Relaxed crystal structures

CaPd5C3 (P-3m1), relaxed in r2SCAN:
{"group": "P-3m1", "cell": {"a": 4.35, "c": 16.497}, "sites": [["Ca", "2d", "1/3", "2/3", 0.3423], ["Pd", "2c", 0, 0, 0.2387], ["Pd", "2c", 0, 0, 0.4204], ["Pd", "2d", "1/3", "2/3", 0.1692], ["Pd", "2d", "1/3", "2/3", 0.5234], ["Pd", "2d", "1/3", "2/3", 0.7752], ["C", "6g", 0.3328, 0, 0]]}

CaPd5C3 (P3), relaxed in r2SCAN:
{"group": "P3", "cell": {"a": 4.935, "c": 48.074}, "sites": [["Ca", "1a", 0, 0, 0], ["Pd", "1b", "1/3", "2/3", 0.0125], ["Pd", "1c", "2/3", "1/3", 0.0125], ["Pd", "3d", 0.3387, 0, 0.0578], ["Ca", "1a", 0, 0, 0.1072], ["Pd", "1b", "1/3", "2/3", 0.1048], ["Pd", "1c", "2/3", "1/3", 0.1048], ["Pd", "3d", 0.6322, 0, 0.1535], ["Ca", "1a", 0, 0, 0.2011], ["Pd", "1b", "1/3", "2/3", 0.2017], ["Pd", "1c", "2/3", "1/3", 0.2017], ["Pd", "3d", 0.36, 0, 0.2495], ["Ca", "1a", 0, 0, 0.2975], ["Pd", "1b", "1/3", "2/3", 0.2974], ["Pd", "1c", "2/3", "1/3", 0.2974], ["Pd", "3d", 0.6381, 0, 0.3454], ["Ca", "1a", 0, 0, 0.3933], ["Pd", "1b", "1/3", "2/3", 0.3934], ["Pd", "1c", "2/3", "1/3", 0.3934], ["Pd", "3d", 0.3615, 0, 0.4413], ["Ca", "1a", 0, 0, 0.4893], ["Pd", "1b", "1/3", "2/3", 0.4892], ["Pd", "1c", "2/3", "1/3", 0.4892], ["Pd", "3d", 0.6377, 0, 0.5372], ["Ca", "1a", 0, 0, 0.5853], ["Pd", "1b", "1/3", "2/3", 0.5851], ["Pd", "1c", "2/3", "1/3", 0.5851], ["Pd", "3d", 0.3646, 0, 0.633], ["Ca", "1a", 0, 0, 0.6805], ["Pd", "1b", "1/3", "2/3", 0.6808], ["Pd", "1c", "2/3", "1/3", 0.6808], ["Pd", "3d", 0.6539, 0, 0.7282], ["C", "1b", "1/3", "2/3", 0.7955], ["C", "1c", "2/3", "1/3", 0.7955], ["C", "3d", 0.1667, 0.3334, 0.7955], ["C", "3d", 0.3334, 0.1667, 0.7955], ["C", "1a", 0, 0, 0.869], ["C", "3d", 0.5, 0, 0.869], ["C", "1c", "2/3", "1/3", 0.869], ["C", "3d", 0.1667, 0.3333, 0.869], ["C", "1b", "1/3", "2/3", 0.9426], ["C", "1c", "2/3", "1/3", 0.9426], ["C", "3d", 0.1668, 0.3335, 0.9423], ["C", "3d", 0.3335, 0.1668, 0.9423]]}

CaPd5C3 (P4/mmm), relaxed in r2SCAN:
{"group": "P4/mmm", "cell": {"a": 4.012, "c": 8.304}, "sites": [["Ca", "1a", 0, 0, 0], ["Pd", "1c", 0.5, 0.5, 0], ["Pd", "4i", 0, 0.5, 0.2571], ["C", "2h", 0.5, 0.5, 0.3402], ["C", "1d", 0.5, 0.5, 0.5]]}

CaPd5C3 (P1), relaxed in r2SCAN:
{"group": "P1", "cell": {"a": 4.914, "b": 4.919, "c": 48.391, "alpha": 90.36, "beta": 89.4, "gamma": 119.97}, "sites": [["Ca", "1a", 0, 0, 0], ["Pd", "1a", 0.3352, 0.6705, 0.0143], ["Pd", "1a", 0.6649, 0.33, 0.0143], ["Pd", "1a", 0.2985, 0.0009, 0.0586], ["Pd", "1a", 0.6529, 0.6613, 0.0593], ["Pd", "1a", -0.0074, 0.3406, 0.0593], ["Ca", "1a", 0.6376, 0.0017, 0.1067], ["Pd", "1a", -0.025, 0.6701, 0.1069], ["Pd", "1a", 0.3065, 0.3332, 0.1069], ["Pd", "1a", -0.0349, 0.0024, 0.1547], ["Pd", "1a", 0.2909, 0.6516, 0.1548], ["Pd", "1a", 0.6418, 0.3532, 0.1548], ["Ca", "1a", 0.2907, 0.0031, 0.2027], ["Pd", "1a", 0.6257, 0.6727, 0.2027], ["Pd", "1a", -0.0438, 0.3336, 0.2027], ["Pd", "1a", 0.6166, 0.0038, 0.2506], ["Pd", "1a", -0.0588, 0.6524, 0.2507], ["Pd", "1a", 0.2926, 0.3552, 0.2507], ["Ca", "1a", -0.0575, 0.0045, 0.2986], ["Pd", "1a", 0.2773, 0.6742, 0.2986], ["Pd", "1a", 0.6077, 0.3348, 0.2986], ["Pd", "1a", 0.2682, 0.0052, 0.3465], ["Pd", "1a", 0.5925, 0.6537, 0.3465], ["Pd", "1a", -0.0561, 0.3566, 0.3465], ["Ca", "1a", 0.5939, 0.0058, 0.3944], ["Pd", "1a", -0.0712, 0.6756, 0.3944], ["Pd", "1a", 0.2591, 0.3361, 0.3944], ["Pd", "1a", -0.0804, 0.0065, 0.4423], ["Pd", "1a", 0.244, 0.6549, 0.4423], ["Pd", "1a", 0.5955, 0.358, 0.4423], ["Ca", "1a", 0.2454, 0.0071, 0.4902], ["Pd", "1a", 0.5804, 0.6769, 0.4902], ["Pd", "1a", -0.0895, 0.3373, 0.4902], ["Pd", "1a", 0.5707, 0.0077, 0.5381], ["Pd", "1a", -0.1046, 0.656, 0.5381], ["Pd", "1a", 0.2472, 0.3595, 0.5381], ["Ca", "1a", -0.1033, 0.0083, 0.5859], ["Pd", "1a", 0.2314, 0.6779, 0.5861], ["Pd", "1a", 0.5618, 0.3388, 0.586], ["Pd", "1a", 0.221, 0.0089, 0.6339], ["Pd", "1a", 0.5444, 0.659, 0.6338], ["Pd", "1a", -0.1057, 0.3589, 0.6338], ["Ca", "1a", 0.5451, 0.0095, 0.6826], ["Pd", "1a", -0.1226, 0.6772, 0.6812], ["Pd", "1a", 0.2096, 0.3417, 0.6812], ["Pd", "1a", -0.1137, 0.0099, 0.7291], ["Pd", "1a", 0.1901, 0.6621, 0.729], ["Pd", "1a", 0.5379, 0.3578, 0.729], ["C", "1a", 0.3528, 0.6623, 0.7959], ["C", "1a", 0.3528, 0.1624, 0.7959], ["C", "1a", 0.8528, 0.6624, 0.7959], ["C", "1a", 0.8528, 0.1624, 0.7959], ["C", "1a", 0.6862, 0.3291, 0.7959], ["C", "1a", 0.1862, 0.3291, 0.7959], ["C", "1a", 0.6862, 0.8291, 0.7959], ["C", "1a", 0.1861, 0.8291, 0.7959], ["C", "1a", 0.0121, -0.0041, 0.8688], ["C", "1a", 0.5121, -0.0041, 0.8688], ["C", "1a", 0.0121, 0.4959, 0.8688], ["C", "1a", 0.5121, 0.4959, 0.8688], ["C", "1a", 0.6788, 0.3292, 0.8688], ["C", "1a", 0.1788, 0.3292, 0.8688], ["C", "1a", 0.6788, 0.8292, 0.8688], ["C", "1a", 0.1788, 0.8292, 0.8688], ["C", "1a", 0.3383, 0.6646, 0.9417], ["C", "1a", 0.3385, 0.1647, 0.9415], ["C", "1a", 0.8382, 0.6644, 0.9415], ["C", "1a", 0.8382, 0.1648, 0.9415], ["C", "1a", 0.6716, 0.3314, 0.9417], ["C", "1a", 0.1718, 0.3316, 0.9415], ["C", "1a", 0.6714, 0.8312, 0.9415], ["C", "1a", 0.1718, 0.8312, 0.9415]]}

CaPd5C3 (P-3), relaxed in r2SCAN:
{"group": "P-3", "cell": {"a": 4.93, "c": 48.181}, "sites": [["C", "2d", "1/3", "2/3", 0], ["C", "6g", 0.1667, 0.3333, 0], ["C", "2c", 0, 0, 0.0738], ["C", "6g", 0.5001, 0.0002, 0.0735], ["C", "2d", "2/3", "1/3", 0.0738], ["C", "6g", 0.1666, 0.3331, 0.0735], ["Ca", "2d", "1/3", "2/3", 0.1318], ["Pd", "2c", 0, 0, 0.1447], ["Pd", "2d", "2/3", "1/3", 0.1447], ["Pd", "6g", 0.6721, 0.6667, 0.1898], ["Ca", "2d", "1/3", "2/3", 0.2391], ["Pd", "2c", 0, 0, 0.2368], ["Pd", "2d", "2/3", "1/3", 0.2369], ["Pd", "6g", 0.968, 0.6667, 0.2855], ["Ca", "2d", "1/3", "2/3", 0.3334], ["Pd", "2c", 0, 0, 0.3335], ["Pd", "2d", "2/3", "1/3", 0.3334], ["Pd", "6g", 0.7001, 0.6667, 0.3814], ["Ca", "2d", "1/3", "2/3", 0.4275], ["Pd", "2c", 0, 0, 0.4299], ["Pd", "2d", "2/3", "1/3", 0.4298], ["Pd", "6g", 0.9922, 0.6639, 0.4767]]}

CaPd5C3 (P-3), relaxed in r2SCAN:
{"group": "P-3", "cell": {"a": 4.376, "c": 61.242}, "sites": [["Pd", "2d", "2/3", "1/3", 0.4922], ["Pd", "2c", 0, 0, 0.478], ["Ca", "2d", "1/3", "2/3", 0.4604], ["Pd", "2d", "2/3", "1/3", 0.4433], ["Pd", "2c", 0, 0, 0.4282], ["Pd", "2d", "1/3", "2/3", 0.4139], ["Pd", "2d", "2/3", "1/3", 0.3993], ["Pd", "2c", 0, 0, 0.3841], ["Ca", "2d", "1/3", "2/3", 0.3675], ["Pd", "2d", "2/3", "1/3", 0.3508], ["Pd", "2c", 0, 0, 0.3355], ["Pd", "2d", "1/3", "2/3", 0.321], ["Pd", "2d", "2/3", "1/3", 0.3067], ["Pd", "2c", 0, 0, 0.2914], ["Ca", "2d", "1/3", "2/3", 0.2744], ["Pd", "2d", "2/3", "1/3", 0.2586], ["Pd", "2c", 0, 0, 0.2432], ["Pd", "2d", "1/3", "2/3", 0.2274], ["Pd", "2d", "2/3", "1/3", 0.2144], ["Pd", "2c", 0, 0, 0.2], ["Ca", "2d", "1/3", "2/3", 0.1791], ["Pd", "2c", 0, 0, 0.1511], ["Pd", "2d", "2/3", "1/3", 0.1477], ["Pd", "2d", "1/3", "2/3", 0.133], ["C", "6g", 0.3333, 0.0005, 0.0867], ["C", "6g", 0.6672, 0.0005, 0.0867], ["C", "6g", 0.3333, 0, 0.0289], ["C", "2c", 0, 0, 0.0289], ["C", "2d", "1/3", "2/3", 0.0289], ["C", "2d", "2/3", "1/3", 0.0289]]}

CaPd5C3 (P-3), relaxed in r2SCAN:
{"group": "P-3", "cell": {"a": 4.96, "c": 46.298}, "sites": [["C", "2d", "1/3", "2/3", 0], ["C", "6g", 0.1667, 0.3333, 0], ["C", "2c", 0, 0, 0.0768], ["C", "6g", 0.4996, -0.0009, 0.0753], ["C", "2d", "2/3", "1/3", 0.0768], ["C", "6g", 0.1671, 0.3342, 0.0753], ["Ca", "2d", "1/3", "2/3", 0.1288], ["Pd", "2c", 0, 0, 0.1296], ["Pd", "2d", "2/3", "1/3", 0.1297], ["Pd", "6g", 0.6954, 0.6667, 0.1788], ["Ca", "2d", "1/3", "2/3", 0.2285], ["Pd", "2c", 0, 0, 0.2285], ["Pd", "2d", "2/3", "1/3", 0.2285], ["Pd", "6g", 0.9724, 0.6667, 0.2781], ["Ca", "2d", "1/3", "2/3", 0.3285], ["Pd", "2c", 0, 0, 0.3274], ["Pd", "2d", "2/3", "1/3", 0.3273], ["Pd", "6g", 0.71, 0.6667, 0.3773], ["Ca", "2d", "1/3", "2/3", 0.4244], ["Pd", "2c", 0, 0, 0.4277], ["Pd", "2d", "2/3", "1/3", 0.4275], ["Pd", "6g", 0.9924, 0.6636, 0.4759]]}

CaPd5C3 (P-3), relaxed in r2SCAN:
{"group": "P-3", "cell": {"a": 5.005, "c": 45.807}, "sites": [["C", "2d", "1/3", "2/3", 0], ["C", "6g", 0.1667, 0.3333, 0], ["C", "2c", 0, 0, 0.0776], ["C", "6g", 0.4995, -0.001, 0.0764], ["C", "2d", "2/3", "1/3", 0.0776], ["C", "6g", 0.1671, 0.3343, 0.0764], ["Ca", "2d", "1/3", "2/3", 0.1314], ["Pd", "2c", 0, 0, 0.1289], ["Pd", "2d", "2/3", "1/3", 0.1289], ["Pd", "6g", 0.7229, 0.6667, 0.179], ["Ca", "2d", "1/3", "2/3", 0.2261], ["Pd", "2c", 0, 0, 0.2298], ["Pd", "2d", "2/3", "1/3", 0.2298], ["Pd", "6g", 0.9897, 0.6665, 0.2785], ["Ca", "2d", "1/3", "2/3", 0.3347], ["Pd", "2c", 0, 0, 0.326], ["Pd", "2d", "2/3", "1/3", 0.3261], ["Pd", "6g", 0.8214, 0.6667, 0.3775], ["Ca", "2d", "1/3", "2/3", 0.4191], ["Pd", "2c", 0, 0, 0.4291], ["Pd", "2d", "2/3", "1/3", 0.429], ["Pd", "6g", 0.001, 0.6644, 0.476]]}

CaPd5C3 (P-1), relaxed in r2SCAN:
{"group": "P-1", "cell": {"a": 5.033, "b": 5.035, "c": 45.476, "alpha": 90.02, "beta": 90.27, "gamma": 119.99}, "sites": [["C", "2i", 0.3334, 0.6667, 0], ["C", "2i", 0.1667, 0.3333, 0], ["C", "2i", 0.6666, 0.8333, 0], ["C", "2i", 0.1667, 0.8333, 0], ["C", "2i", 0.0051, -0.0082, 0.0774], ["C", "2i", 0.6717, 0.3251, 0.0775], ["C", "2i", 0.5065, -0.0088, 0.0768], ["C", "2i", 0.0053, 0.4904, 0.078], ["C", "2i", 0.5048, 0.4932, 0.076], ["C", "2i", 0.1737, 0.3257, 0.0767], ["C", "2i", 0.6701, 0.8236, 0.076], ["C", "2i", 0.1732, 0.8263, 0.078], ["Pd", "2i", 0.126, -0.0229, 0.1263], ["Pd", "2i", 0.8014, 0.3304, 0.1263], ["Ca", "2i", 0.4698, 0.6539, 0.1389], ["Pd", "2i", 0.9711, 0.6552, 0.1796], ["Pd", "2i", 0.4745, 0.1516, 0.1783], ["Pd", "2i", 0.978, 0.1586, 0.1782], ["Ca", "2i", 0.4774, 0.6565, 0.2214], ["Pd", "2i", 0.1453, -0.0078, 0.2304], ["Pd", "2i", 0.8103, 0.3214, 0.2304], ["Pd", "2i", 0.1496, 0.6582, 0.2781], ["Pd", "2i", 0.8171, -0.0092, 0.2781], ["Pd", "2i", 0.4844, 0.3259, 0.2781], ["Pd", "2i", 0.4913, -0.0067, 0.3255], ["Pd", "2i", 0.1578, 0.3261, 0.3255], ["Ca", "2i", 0.8246, 0.6601, 0.3352], ["Pd", "2i", 0.3349, 0.6617, 0.3772], ["Pd", "2i", 0.8262, 0.17, 0.3772], ["Pd", "2i", 0.3179, 0.1533, 0.3772], ["Ca", "2i", 0.8287, 0.6633, 0.4191], ["Pd", "2i", 0.4957, -0.0031, 0.429], ["Pd", "2i", 0.1623, 0.3304, 0.4288], ["Pd", "2i", 0.1618, 0.6631, 0.4759], ["Pd", "2i", 0.8342, -0.0022, 0.4759], ["Pd", "2i", 0.4996, 0.3359, 0.4759]]}

CaPd5C3 (P1), relaxed in r2SCAN:
{"group": "P1", "cell": {"a": 5.019, "b": 5.021, "c": 46.362, "alpha": 89.98, "beta": 90.17, "gamma": 119.99}, "sites": [["C", "1a", 0.3333, 0.6667, 0], ["C", "1a", 0.1666, 0.3334, 0], ["C", "1a", 0.6666, 0.8334, 0], ["C", "1a", 0.1666, 0.8334, 0], ["C", "1a", 0.6666, 0.3334, 0], ["C", "1a", 0.8333, 0.6667, 0], ["C", "1a", 0.3333, 0.1667, 0], ["C", "1a", 0.8333, 0.1667, 0], ["C", "1a", 0.0056, 0.0001, 0.0759], ["C", "1a", 0.6723, 0.3333, 0.0759], ["C", "1a", 0.507, -0.0006, 0.0752], ["C", "1a", 0.0059, 0.4987, 0.0764], ["C", "1a", 0.5054, 0.5014, 0.0745], ["C", "1a", 0.1742, 0.3339, 0.0752], ["C", "1a", 0.6708, 0.8319, 0.0745], ["C", "1a", 0.1738, 0.8346, 0.0765], ["C", "1a", -0.0013, 0.0007, 0.9235], ["C", "1a", 0.4987, 0.0006, 0.9236], ["C", "1a", -0.0012, 0.5006, 0.9235], ["C", "1a", 0.4986, 0.5005, 0.9235], ["C", "1a", 0.6653, 0.834, 0.9235], ["C", "1a", 1.1654, 0.8339, 0.9235], ["C", "1a", 0.6652, 0.3338, 0.9235], ["C", "1a", 1.1653, 0.3339, 0.9236], ["Pd", "1a", 0.1271, -0.0119, 0.124], ["Pd", "1a", 0.8027, 0.3407, 0.1241], ["Ca", "1a", 0.4705, 0.6644, 0.1364], ["Pd", "1a", 0.9706, 0.665, 0.1765], ["Pd", "1a", 0.4741, 0.1613, 0.1751], ["Pd", "1a", 0.9778, 0.1686, 0.1751], ["Ca", "1a", 0.4759, 0.6655, 0.2175], ["Pd", "1a", 0.1438, 0.0011, 0.2264], ["Pd", "1a", 0.8084, 0.3302, 0.2264], ["Pd", "1a", 0.1469, 0.6664, 0.2733], ["Pd", "1a", 0.8139, -0.0015, 0.2733], ["Pd", "1a", 0.4818, 0.3342, 0.2732], ["Pd", "1a", 0.4873, 0.0008, 0.3198], ["Pd", "1a", 0.1536, 0.3333, 0.3198], ["Ca", "1a", 0.8205, 0.6672, 0.3294], ["Pd", "1a", 0.3296, 0.6678, 0.3706], ["Pd", "1a", 0.8215, 0.1755, 0.3706], ["Pd", "1a", 0.3138, 0.1602, 0.3706], ["Ca", "1a", 0.8234, 0.6684, 0.4118], ["Pd", "1a", 0.4907, 0.0022, 0.4215], ["Pd", "1a", 0.1571, 0.335, 0.4215], ["Pd", "1a", 0.1542, 0.6692, 0.4681], ["Pd", "1a", 0.8203, 0.0014, 0.4681], ["Pd", "1a", 0.4882, 0.3371, 0.4681], ["Pd", "1a", 0.1515, 0.0035, 0.5147], ["Pd", "1a", 0.8179, 0.3363, 0.5147], ["Ca", "1a", 0.4853, 0.6701, 0.5243], ["Pd", "1a", -0.0211, 0.6706, 0.5655], ["Pd", "1a", 0.4871, 0.1629, 0.5655], ["Pd", "1a", -0.0051, 0.1784, 0.5655], ["Ca", "1a", 0.4882, 0.6712, 0.6067], ["Pd", "1a", 0.1553, 0.0048, 0.6164], ["Pd", "1a", 0.8218, 0.3379, 0.6164], ["Pd", "1a", 0.1607, 0.672, 0.663], ["Pd", "1a", 0.827, 0.0045, 0.663], ["Pd", "1a", 0.4945, 0.3394, 0.663], ["Pd", "1a", 0.5011, 0.0063, 0.7096], ["Pd", "1a", 0.1674, 0.3389, 0.7096], ["Ca", "1a", 0.8339, 0.6727, 0.7194], ["Pd", "1a", 0.3446, 0.6732, 0.7604], ["Pd", "1a", 0.8343, 0.1833, 0.7604], ["Pd", "1a", 0.3243, 0.1632, 0.7604], ["Ca", "1a", 0.8353, 0.6737, 0.8027], ["Pd", "1a", 0.5021, 0.0075, 0.8107], ["Pd", "1a", 0.1686, 0.3402, 0.8107], ["Pd", "1a", 0.1675, 0.6742, 0.8569], ["Pd", "1a", 0.8364, 0.0048, 0.8569], ["Pd", "1a", 0.5057, 0.3435, 0.8569]]}

CaPd5C3 (P21/c), relaxed in r2SCAN:
{"group": "P2_1/c", "cell": {"a": 32.519, "b": 4.226, "c": 7.462, "beta": 95.15}, "sites": [["Ca", "4e", 0.1445, 0.2494, 0.1109], ["Ca", "4e", 0.2841, 0.25, 0.1655], ["Pd", "4e", 0.1609, 0.7504, 0.3673], ["Pd", "4e", 0.2161, 0.2502, 0.3889], ["Pd", "4e", 0.2205, 0.7499, 0.1406], ["Pd", "4e", 0.2856, 0.75, 0.4161], ["Pd", "4e", 0.35, 0.75, 0.1913], ["Pd", "4e", 0.3514, 0.25, 0.4418], ["Pd", "4e", 0.4101, 0.75, 0.4648], ["Pd", "4e", 0.4111, 0.25, 0.2152], ["Pd", "4e", 0.4703, 0.25, 0.4884], ["Pd", "4e", 0.4702, 0.75, 0.2384], ["C", "4e", 0.0544, 0.167, 0.6045], ["C", "4e", 0.0546, 0.1668, 0.2713], ["C", "4e", 0.0545, 0.1669, 0.9379], ["C", "4e", 0.0545, 0.6673, 0.4379], ["C", "4e", 0.0545, 0.6673, 0.7712], ["C", "4e", 0.0543, 0.6675, 0.1045]]}
